Relaxed structures: P6/mmm CoSn(10-10) on Fm-3m NbN(100)

3 cells of CoSn(10-10) on 7 of NbN(100), with [1-21-3] along [01-3]; the film is strained by +4.3% and −0.7% in the plane and −0.9% along its normal. The learned potential PET-MAD placed the film on the substrate, for up to three pairs of terminations. DFT then relaxed up to 6 Å on each side of the interface, with the rest of the substrate held and the rest of the film rigid, and the same atoms of each slab alone.

The interface (27 Co, 42 N, 42 Nb and 27 Sn atoms), relaxed in r2SCAN+rVV10:
138
Lattice="3.1143 6.2286 0 -9.3429 3.1143 0 0 0 40.32" pbc="T T F"
N -9.335 3.116 7.448
N -6.221 3.116 7.448
N -3.106 3.116 7.448
N 0.008 3.116 7.448
N -6.221 6.23 7.448
N -3.106 6.23 7.448
N 0.008 6.23 7.448
Nb -4.666 1.558 7.723
Nb -1.551 1.558 7.723
Nb -7.78 4.672 7.723
Nb -4.666 4.672 7.723
Nb -1.551 4.672 7.723
Nb 1.563 4.672 7.723
Nb -4.666 7.786 7.723
Nb 0.001 0.001 9.646
Nb -6.228 3.116 9.646
Nb -3.113 3.116 9.646
Nb 0.001 3.116 9.646
Nb -6.228 6.23 9.646
Nb -3.113 6.23 9.646
Nb 0.001 6.23 9.646
N -4.67 1.559 9.833
N -1.556 1.559 9.833
N -7.785 4.673 9.833
N -4.67 4.673 9.833
N -1.556 4.673 9.833
N 1.558 4.673 9.833
N -4.67 7.788 9.833
N 0 0 11.999
Nb -4.671 1.557 11.999
Nb -1.557 1.557 11.999
N -6.229 3.114 11.999
N -3.114 3.114 11.999
N 0 3.114 11.999
Nb -7.786 4.671 11.999
Nb -4.671 4.671 11.999
Nb -1.557 4.671 11.999
Nb 1.557 4.671 11.999
N -6.229 6.229 11.999
N -3.114 6.229 11.999
N 0 6.229 11.999
Nb -4.671 7.786 11.999
N -4.852 4.701 14.13
Nb -3.122 6.054 14.131
Nb 3.009 6.158 14.144
Nb -6.272 6.372 14.128
N -1.688 1.581 14.154
Nb -0.097 2.983 14.201
Nb -3.154 3.285 14.152
N -7.77 4.619 14.161
Nb 0.113 6.169 14.171
N -1.535 7.741 14.154
N -4.624 7.781 14.152
N -1.464 4.674 14.35
Nb -6.207 3.048 14.402
N 1.456 4.565 14.388
Nb -4.742 4.522 16.337
N -3.188 6.132 16.323
N -6.185 6.242 16.331
Nb -1.44 1.532 16.359
N -3.078 3.102 16.425
Nb -7.845 4.71 16.419
N 0.017 6.285 16.429
Nb -4.525 7.83 16.371
Nb -1.672 7.812 16.386
N -6.227 9.233 16.415
N -0.051 3.139 16.455
N -6.301 3.176 16.638
Nb 1.49 4.609 16.632
Nb -1.511 4.735 16.628
N -1.546 1.568 18.445
N -4.719 4.651 18.505
Nb -6.345 6.237 18.523
Nb -3.017 6.245 18.51
N -4.651 7.78 18.522
N -4.694 1.569 18.582
Nb -9.249 3.136 18.556
Nb -3.287 3.077 18.572
N -7.823 4.671 18.607
Nb 0.019 3.255 18.665
Nb -0.015 6.121 18.65
N -1.634 4.596 18.912
N 1.611 4.737 18.941
Nb -6.254 3.116 19.084
Co -1.991 4.28 20.727
Co 1.927 5.045 20.756
Sn -1.725 1.511 21.047
Co -6.254 3.102 21.239
Sn -6.636 5.634 21.28
Sn -2.729 6.808 21.281
Sn -4.056 3.668 22.216
Sn -5.355 8.79 22.192
Sn -0.034 4.632 22.334
Co -1.849 2.868 23.237
Co 1.78 6.433 23.249
Co -2.332 5.383 23.284
Co -7.068 7.046 23.29
Co -6.459 4.359 23.398
Co -2.957 8.07 23.401
Sn 0.495 2.027 23.954
Sn -4.704 6.219 24.002
Sn -0.565 7.275 23.958
Co -1.591 1.54 25.447
Sn -2.106 4.123 25.518
Sn 2.04 5.183 25.521
Co -6.8 5.724 25.503
Co -2.608 6.698 25.502
Sn -6.262 3.1 25.574
Sn 0.486 2.059 26.997
Sn -4.704 6.211 26.997
Sn -0.552 7.249 26.997
Co -1.849 2.838 27.737
Co -6.52 4.395 27.736
Co -2.368 5.433 27.736
Co 1.784 6.471 27.736
Co -7.04 6.99 27.737
Co -2.887 8.028 27.737
Sn -4.187 3.616 28.513
Sn -0.034 4.654 28.513
Sn -5.225 8.807 28.513
Sn -1.586 1.543 29.918
Sn -6.776 5.695 29.918
Sn -2.624 6.733 29.918
Co -6.265 3.1 30.006
Co -2.112 4.138 30.006
Co 2.04 5.176 30.006
Sn -4.188 3.617 31.604
Sn -0.035 4.655 31.604
Sn -5.226 8.807 31.604
Co -1.819 2.778 32.086
Co -6.557 4.456 32.087
Co -2.404 5.494 32.087
Co 1.748 6.533 32.087
Co -7.01 6.931 32.086
Co -2.858 7.969 32.086
Sn 0.483 2.061 32.967
Sn -4.708 6.213 32.967
Sn -0.555 7.251 32.967

The slab of Fm-3m NbN(100) alone (42 N and 42 Nb atoms), relaxed in r2SCAN+rVV10:
84
Lattice="3.1143 6.2286 0 -9.3429 3.1143 0 0 0 25.6" pbc="T T F"
N -9.335 3.116 7.138
N -6.221 3.116 7.138
N -3.106 3.116 7.138
N 0.008 3.116 7.138
N -6.221 6.23 7.138
N -3.106 6.23 7.138
N 0.008 6.23 7.138
Nb -4.666 1.558 7.413
Nb -1.551 1.558 7.413
Nb -7.78 4.672 7.413
Nb -4.666 4.672 7.413
Nb -1.551 4.672 7.413
Nb 1.563 4.672 7.413
Nb -4.666 7.786 7.413
Nb 0.001 0.001 9.335
Nb -6.228 3.116 9.335
Nb -3.113 3.116 9.335
Nb 0.001 3.116 9.335
Nb -6.228 6.23 9.335
Nb -3.113 6.23 9.335
Nb 0.001 6.23 9.335
N -4.67 1.559 9.523
N -1.556 1.559 9.523
N -7.785 4.673 9.523
N -4.67 4.673 9.523
N -1.556 4.673 9.523
N 1.558 4.673 9.523
N -4.67 7.788 9.523
N 0 0 11.688
Nb -4.671 1.557 11.688
Nb -1.557 1.557 11.688
N -6.229 3.114 11.688
N -3.114 3.114 11.688
N 0 3.114 11.688
Nb -7.786 4.671 11.688
Nb -4.671 4.671 11.688
Nb -1.557 4.671 11.688
Nb 1.557 4.671 11.688
N -6.229 6.229 11.688
N -3.114 6.229 11.688
N 0 6.229 11.688
Nb -4.671 7.786 11.688
Nb -5.941 3.217 13.805
Nb -9.031 3.315 13.784
Nb -2.76 3.272 13.781
Nb 0.222 3.293 13.798
Nb -5.933 6.488 13.752
Nb -2.898 6.482 13.778
Nb 0.288 6.48 13.751
N -4.435 4.828 13.906
N -7.489 4.876 13.931
N 1.781 4.869 13.932
N -4.383 1.744 13.972
N -1.26 1.707 14.011
N -1.314 4.917 13.951
N -4.432 8.008 14.026
N -2.966 3.277 16.046
N -2.957 6.318 16.041
N 0.191 6.332 16.008
N -6.081 6.429 16.006
N -6.02 3.132 16.051
N 0.192 3.169 16.057
N -9.155 3.254 16.062
Nb -4.622 4.8 16.132
Nb -4.446 1.611 16.205
Nb -1.426 1.67 16.237
Nb -7.502 4.776 16.166
Nb -1.351 4.799 16.187
Nb 1.672 4.793 16.157
Nb -4.503 7.894 16.253
Nb -2.827 3.284 18.15
Nb -5.95 6.411 18.14
Nb -6.088 3.221 18.158
Nb 0.124 3.232 18.154
Nb -9.102 3.276 18.161
Nb -2.908 6.402 18.151
Nb 0.217 6.413 18.157
N -4.459 4.779 18.396
N 1.759 4.8 18.409
N -4.463 1.749 18.479
N -7.575 4.865 18.458
N -1.337 4.864 18.519
N -1.348 1.668 18.567
N -4.47 7.933 18.589

The strained slab of P6/mmm CoSn(10-10) alone (27 Co and 27 Sn atoms), relaxed in r2SCAN+rVV10:
54
Lattice="3.1143 6.2286 0 -9.3429 3.1143 0 0 0 25.6" pbc="T T F"
Sn -1.476 1.641 6.865
Co -6.147 3.198 6.879
Co -1.995 4.237 6.879
Co 2.157 5.275 6.879
Sn -6.666 5.794 6.865
Sn -2.514 6.832 6.865
Sn -4.071 3.717 8.118
Sn 0.081 4.755 8.118
Sn -5.109 8.908 8.118
Co -1.752 2.965 9.069
Co -6.389 4.47 9.069
Co -2.237 5.508 9.069
Co 1.915 6.546 9.069
Co -6.943 7.117 9.069
Co -2.79 8.155 9.069
Sn 0.601 2.16 9.752
Sn -4.59 6.313 9.752
Sn -0.437 7.351 9.752
Co -1.475 1.641 11.273
Sn -6.147 3.198 11.298
Sn -1.994 4.236 11.298
Sn 2.158 5.274 11.298
Co -6.665 5.793 11.273
Co -2.513 6.831 11.273
Sn 0.602 2.158 12.777
Sn -4.588 6.31 12.777
Sn -0.436 7.348 12.777
Co -1.733 2.937 13.517
Co -6.404 4.494 13.517
Co -2.252 5.532 13.517
Co 1.9 6.57 13.517
Co -6.924 7.089 13.517
Co -2.771 8.127 13.517
Sn -4.071 3.715 14.294
Sn 0.081 4.753 14.294
Sn -5.109 8.906 14.294
Sn -1.47 1.642 15.698
Sn -6.66 5.794 15.698
Sn -2.508 6.832 15.698
Co -6.149 3.199 15.787
Co -1.997 4.237 15.787
Co 2.156 5.275 15.787
Sn -4.072 3.716 17.385
Sn 0.081 4.754 17.385
Sn -5.11 8.906 17.385
Co -1.704 2.877 17.866
Co -6.441 4.555 17.867
Co -2.289 5.593 17.867
Co 1.864 6.632 17.867
Co -6.894 7.03 17.866
Co -2.742 8.068 17.866
Sn 0.598 2.159 18.747
Sn -4.592 6.312 18.747
Sn -0.44 7.35 18.747

The interface (27 Co, 42 N, 42 Nb and 27 Sn atoms), relaxed in r2SCAN+rVV10:
138
Lattice="3.1143 6.2286 0 -9.3429 3.1143 0 0 0 38.4" pbc="T T F"
N -9.335 3.116 6.592
N -6.221 3.116 6.592
N -3.106 3.116 6.592
N 0.008 3.116 6.592
N -6.221 6.23 6.592
N -3.106 6.23 6.592
N 0.008 6.23 6.592
Nb -4.666 1.558 6.867
Nb -1.551 1.558 6.867
Nb -7.78 4.672 6.867
Nb -4.666 4.672 6.867
Nb -1.551 4.672 6.867
Nb 1.563 4.672 6.867
Nb -4.666 7.786 6.867
Nb 0.001 0.001 8.79
Nb -6.228 3.116 8.79
Nb -3.113 3.116 8.79
Nb 0.001 3.116 8.79
Nb -6.228 6.23 8.79
Nb -3.113 6.23 8.79
Nb 0.001 6.23 8.79
N -4.67 1.559 8.977
N -1.556 1.559 8.977
N -7.785 4.673 8.977
N -4.67 4.673 8.977
N -1.556 4.673 8.977
N 1.558 4.673 8.977
N -4.67 7.788 8.977
N 0 0 11.143
Nb -4.671 1.557 11.143
Nb -1.557 1.557 11.143
N -6.229 3.114 11.143
N -3.114 3.114 11.143
N 0 3.114 11.143
Nb -7.786 4.671 11.143
Nb -4.671 4.671 11.143
Nb -1.557 4.671 11.143
Nb 1.557 4.671 11.143
N -6.229 6.229 11.143
N -3.114 6.229 11.143
N 0 6.229 11.143
Nb -4.671 7.786 11.143
N -1.519 1.472 13.327
Nb -3.016 3.054 13.292
Nb -9.186 3.229 13.289
Nb -6.39 3.163 13.34
Nb -0.058 3.184 13.318
N -4.667 4.478 13.326
N 1.632 4.71 13.281
N -1.574 4.772 13.305
N -7.753 4.886 13.305
Nb -3.264 6.146 13.291
Nb -6.031 6.216 13.311
N -1.605 7.763 13.289
N -4.657 7.809 13.414
Nb 0.007 6.231 13.595
Nb -4.482 1.563 15.488
N -0.034 3.048 15.543
N -6.136 3.067 15.518
N -3.08 3.177 15.516
Nb -7.774 4.594 15.505
Nb 1.402 4.659 15.488
Nb -4.699 4.769 15.533
N 3.05 6.19 15.494
N -6.337 6.27 15.49
N -3.033 6.27 15.503
Nb -1.597 1.515 15.602
Nb -1.527 4.68 15.57
Nb -4.676 7.764 15.651
N -0.003 6.206 15.878
N -4.631 1.613 17.644
N -4.602 4.566 17.607
N 1.534 4.616 17.642
N -7.834 4.756 17.59
Nb -6.151 6.268 17.647
N -1.547 1.659 17.711
Nb -9.219 3.114 17.651
Nb -6.288 3.058 17.656
N -1.571 4.542 17.711
Nb -3.208 6.196 17.659
N -4.654 7.77 17.942
Nb -0.007 6.23 18.216
Nb -3.193 3.037 18.401
Nb 0.097 3.204 18.373
Sn -6.223 4.699 20.142
Sn -1.012 0.537 20.203
Sn -2.079 5.767 20.226
Co -3.31 1.383 20.583
Co 0.718 2.452 20.566
Co -3.813 3.849 20.581
Co 0.226 4.92 20.567
Co -8.024 2.969 20.771
Co -4.422 6.432 20.777
Sn -5.701 2.112 21.386
Sn -1.542 3.151 21.418
Sn -6.739 7.299 21.384
Co -3.632 2.605 22.887
Co 0.541 3.692 22.889
Sn 0.013 6.262 22.915
Co -4.662 7.822 22.9
Sn -8.292 4.21 22.96
Sn -4.147 5.202 22.965
Sn -5.697 2.108 24.391
Sn -1.545 3.148 24.399
Sn -6.736 7.302 24.391
Co -3.362 1.332 25.15
Co 0.79 2.37 25.15
Co -8.034 2.889 25.15
Co -3.881 3.927 25.15
Co 0.271 4.965 25.15
Co -4.4 6.523 25.15
Sn -1.027 0.553 25.889
Sn -6.217 4.705 25.889
Sn -2.065 5.743 25.889
Sn -3.62 2.633 27.371
Sn 0.533 3.671 27.371
Co -8.294 4.191 27.383
Co -4.142 5.229 27.383
Co 0.011 6.267 27.383
Sn -4.658 7.823 27.371
Sn -1.029 0.556 28.903
Sn -6.22 4.709 28.903
Sn -2.067 5.747 28.903
Co -3.378 1.359 29.6
Co 0.774 2.397 29.6
Co -8.023 2.867 29.601
Co -3.871 3.905 29.601
Co 0.282 4.943 29.601
Co -4.416 6.55 29.6
Sn -5.703 2.111 30.496
Sn -1.551 3.149 30.496
Sn -6.741 7.302 30.496
Co -3.629 2.634 31.753
Co 0.523 3.672 31.753
Sn -8.295 4.193 31.813
Sn -4.143 5.231 31.813
Sn 0.01 6.269 31.813
Co -4.667 7.824 31.753

The strained slab of P6/mmm CoSn(10-10) alone (27 Co and 27 Sn atoms), relaxed in r2SCAN+rVV10:
54
Lattice="3.1143 6.2286 0 -9.3429 3.1143 0 0 0 25.6" pbc="T T F"
Sn -0.955 0.601 6.961
Sn -6.146 4.753 6.961
Sn -1.993 5.792 6.961
Co -3.267 1.308 7.744
Co 0.886 2.347 7.744
Co -7.986 3.008 7.744
Co -3.834 4.046 7.744
Co 0.318 5.083 7.744
Co -4.305 6.498 7.744
Sn -5.627 2.158 8.215
Sn -1.474 3.196 8.214
Sn -6.664 7.349 8.215
Co -3.55 2.677 9.801
Co 0.602 3.715 9.801
Co -4.588 7.867 9.801
Sn -8.222 4.234 9.925
Sn -4.069 5.272 9.925
Sn 0.083 6.31 9.925
Sn -5.626 2.157 11.309
Sn -1.473 3.195 11.309
Sn -6.664 7.348 11.309
Co -3.29 1.379 12.086
Co 0.862 2.417 12.086
Co -7.962 2.936 12.087
Co -3.809 3.974 12.087
Co 0.343 5.012 12.087
Co -4.328 6.569 12.086
Sn -0.955 0.599 12.826
Sn -6.145 4.752 12.826
Sn -1.993 5.79 12.826
Sn -3.548 2.679 14.308
Sn 0.605 3.718 14.308
Co -8.222 4.237 14.32
Co -4.07 5.275 14.32
Co 0.083 6.314 14.32
Sn -4.586 7.87 14.308
Sn -0.957 0.603 15.839
Sn -6.148 4.756 15.839
Sn -1.995 5.794 15.839
Co -3.306 1.406 16.537
Co 0.846 2.444 16.537
Co -7.951 2.914 16.538
Co -3.798 3.952 16.538
Co 0.354 4.99 16.538
Co -4.344 6.596 16.537
Sn -5.631 2.158 17.433
Sn -1.479 3.196 17.433
Sn -6.669 7.348 17.433
Co -3.557 2.68 18.69
Co 0.595 3.718 18.69
Sn -8.223 4.239 18.75
Sn -4.071 5.277 18.75
Sn 0.082 6.316 18.75
Co -4.595 7.871 18.69
